Relaxed structures: P-3c1 Mg4Ta2O9(0001) on P21/c La2SiO5(010)

5 cells of Mg4Ta2O9(0001) on 2 of La2SiO5(010), with [1-100] along [100]; the film is strained by +4.7% and +3.2% in the plane and −1.9% along its normal. The learned potential PET-MAD placed the film on the substrate, for up to three pairs of terminations. DFT then relaxed up to 6 Å on each side of the interface, with the rest of the substrate held and the rest of the film rigid, and the same atoms of each slab alone.

The strained slab of P-3c1 Mg4Ta2O9(0001) alone (60 Mg, 135 O and 30 Ta atoms), relaxed in r2SCAN+rVV10:
225
Lattice="-2.962 8.7938 0 -14.0234 0 0 0 0 32" pbc="T T F"
Mg -11.49 0.995 6.696
Mg -6.473 2.754 6.698
Mg -15.48 4.513 6.696
Mg -10.463 6.271 6.696
Mg -5.446 8.03 6.697
O -3.902 0.493 6.876
O -6.841 0.895 6.883
O -9.713 1.642 6.892
O -12.908 2.252 6.876
O -1.825 2.654 6.882
O -4.696 3.401 6.892
O -7.891 4.011 6.876
O -10.831 4.413 6.882
O -13.703 5.16 6.892
O -2.874 5.77 6.876
O -5.814 6.172 6.883
O -8.686 6.918 6.892
O -11.881 7.528 6.876
O -14.82 7.931 6.883
O -3.669 8.677 6.892
Ta -14.493 1.594 7.658
Ta -9.476 3.353 7.658
Ta -4.459 5.112 7.658
Ta -13.465 6.87 7.658
Ta -8.449 8.629 7.658
Mg -8.495 0.425 8.162
Mg -3.478 2.184 8.162
Mg -12.485 3.943 8.162
Mg -7.468 5.702 8.162
Mg -16.474 7.461 8.162
O -13.333 0.615 9.139
O -1.912 1.089 9.143
O -5.213 1.354 9.133
O -8.316 2.373 9.138
O -10.918 2.848 9.143
O -14.219 3.112 9.133
O -3.299 4.132 9.139
O -5.901 4.607 9.143
O -9.202 4.871 9.133
O -12.305 5.891 9.139
O -14.908 6.366 9.143
O -4.185 6.63 9.133
O -7.288 7.65 9.139
O -9.891 8.124 9.143
O -13.191 8.389 9.133
Mg -11.483 1.02 10.003
Mg -6.466 2.778 10.003
Mg -15.472 4.537 10.003
Mg -10.455 6.296 10.003
Mg -5.439 8.055 10.003
Ta -14.502 1.606 10.63
Ta -9.485 3.365 10.63
Ta -4.468 5.124 10.63
Ta -13.474 6.883 10.63
Ta -8.457 8.641 10.63
O -3.804 0.292 11.422
O -6.701 1.119 11.419
O -9.946 1.663 11.411
O -12.811 2.051 11.422
O -1.684 2.878 11.419
O -4.929 3.422 11.411
O -7.794 3.81 11.422
O -10.691 4.637 11.419
O -13.936 5.181 11.411
O -2.777 5.569 11.422
O -5.674 6.396 11.419
O -8.919 6.939 11.411
O -11.783 7.327 11.422
O -14.68 8.155 11.419
O -3.902 8.698 11.411
Mg -8.489 0.437 12.322
Mg -3.472 2.196 12.322
Mg -12.479 3.955 12.322
Mg -7.462 5.714 12.322
Mg -16.468 7.473 12.322
Mg -11.491 1.028 12.82
Mg -6.474 2.787 12.82
Mg -15.481 4.545 12.82
Mg -10.464 6.304 12.82
Mg -5.447 8.063 12.82
O -13.28 0.348 13.722
O -2.153 1.177 13.719
O -5.016 1.564 13.731
O -8.264 2.107 13.722
O -11.159 2.936 13.719
O -14.022 3.323 13.731
O -3.247 3.866 13.722
O -6.142 4.695 13.719
O -9.006 5.082 13.731
O -12.253 5.624 13.722
O -15.149 6.453 13.719
O -3.989 6.84 13.731
O -7.236 7.383 13.722
O -10.132 8.212 13.719
O -12.995 8.599 13.731
Ta -14.485 1.62 14.499
Ta -9.468 3.379 14.499
Ta -4.451 5.138 14.499
Ta -13.458 6.896 14.499
Ta -8.441 8.655 14.499
Mg -8.495 0.447 15.205
Mg -3.478 2.205 15.205
Mg -12.484 3.964 15.205
Mg -7.467 5.723 15.205
Mg -16.474 7.482 15.205
O -0.757 0.13 15.995
O -4.062 0.357 15.995
O -6.619 0.858 15.993
O -9.763 1.888 15.995
O -13.068 2.116 15.995
O -1.602 2.617 15.993
O -4.746 3.647 15.995
O -8.051 3.875 15.995
O -10.608 4.376 15.993
O -13.752 5.406 15.995
O -3.034 5.634 15.995
O -5.591 6.135 15.993
O -8.736 7.165 15.995
O -12.041 7.393 15.995
O -14.598 7.893 15.993
Mg -11.484 1.028 16.782
Mg -6.467 2.786 16.782
Mg -15.473 4.545 16.782
Mg -10.456 6.304 16.782
Mg -5.439 8.063 16.782
Ta -14.494 1.625 17.49
Ta -9.477 3.384 17.49
Ta -4.46 5.143 17.49
Ta -13.467 6.902 17.49
Ta -8.45 8.661 17.49
O -13.095 0.567 18.264
O -2.062 0.908 18.272
O -5.292 1.622 18.258
O -8.078 2.326 18.264
O -11.069 2.667 18.272
O -14.299 3.38 18.258
O -3.061 4.085 18.264
O -6.052 4.425 18.272
O -9.282 5.139 18.258
O -12.068 5.844 18.264
O -15.058 6.184 18.272
O -4.265 6.898 18.258
O -7.051 7.602 18.264
O -10.041 7.943 18.272
O -13.271 8.657 18.258
Mg -8.487 0.448 19.169
Mg -3.47 2.207 19.169
Mg -12.477 3.966 19.169
Mg -7.46 5.724 19.169
Mg -16.466 7.483 19.169
Mg -11.492 1.026 19.666
Mg -6.475 2.785 19.666
Mg -15.482 4.544 19.666
Mg -10.465 6.303 19.666
Mg -5.448 8.061 19.666
O -3.893 0.562 20.567
O -6.885 0.903 20.572
O -9.672 1.609 20.578
O -12.899 2.321 20.567
O -1.868 2.662 20.572
O -4.655 3.368 20.578
O -7.883 4.08 20.567
O -10.875 4.421 20.572
O -13.662 5.127 20.578
O -2.866 5.838 20.567
O -5.858 6.179 20.572
O -8.645 6.885 20.578
O -11.872 7.597 20.567
O -14.864 7.938 20.572
O -3.628 8.644 20.578
Ta -14.494 1.604 21.361
Ta -9.477 3.363 21.361
Ta -4.46 5.121 21.361
Ta -13.466 6.88 21.361
Ta -8.449 8.639 21.361
Mg -8.501 0.441 21.993
Mg -3.484 2.2 21.993
Mg -12.49 3.959 21.993
Mg -7.473 5.718 21.993
Mg -16.48 7.476 21.993
O -13.355 0.592 22.847
O -1.921 1.119 22.845
O -8.338 2.351 22.847
O -10.927 2.877 22.845
O -3.321 4.11 22.847
O -5.91 4.636 22.845
O -12.327 5.868 22.847
O -14.917 6.395 22.845
O -7.31 7.627 22.847
O -9.9 8.154 22.845
O -5.182 1.348 22.854
O -14.189 3.107 22.854
O -9.172 4.865 22.854
O -4.155 6.624 22.854
O -13.161 8.383 22.854
Mg -11.493 1.015 23.801
Mg -6.476 2.773 23.801
Mg -15.482 4.532 23.801
Mg -10.465 6.291 23.801
Mg -5.448 8.05 23.801
Ta -14.503 1.6 24.331
Ta -9.486 3.359 24.331
Ta -4.469 5.118 24.331
Ta -13.475 6.877 24.331
Ta -8.458 8.635 24.331
O -3.841 0.316 25.105
O -6.722 1.049 25.107
O -9.913 1.681 25.092
O -12.848 2.075 25.105
O -1.705 2.807 25.107
O -4.896 3.44 25.092
O -7.831 3.834 25.105
O -10.711 4.566 25.107
O -13.903 5.199 25.092
O -2.814 5.592 25.105
O -5.694 6.325 25.107
O -8.886 6.958 25.092
O -11.82 7.351 25.105
O -14.701 8.084 25.107
O -3.869 8.716 25.092
Mg -8.508 0.418 25.339
Mg -3.491 2.177 25.339
Mg -12.497 3.935 25.339
Mg -7.48 5.694 25.339
Mg -16.487 7.453 25.339
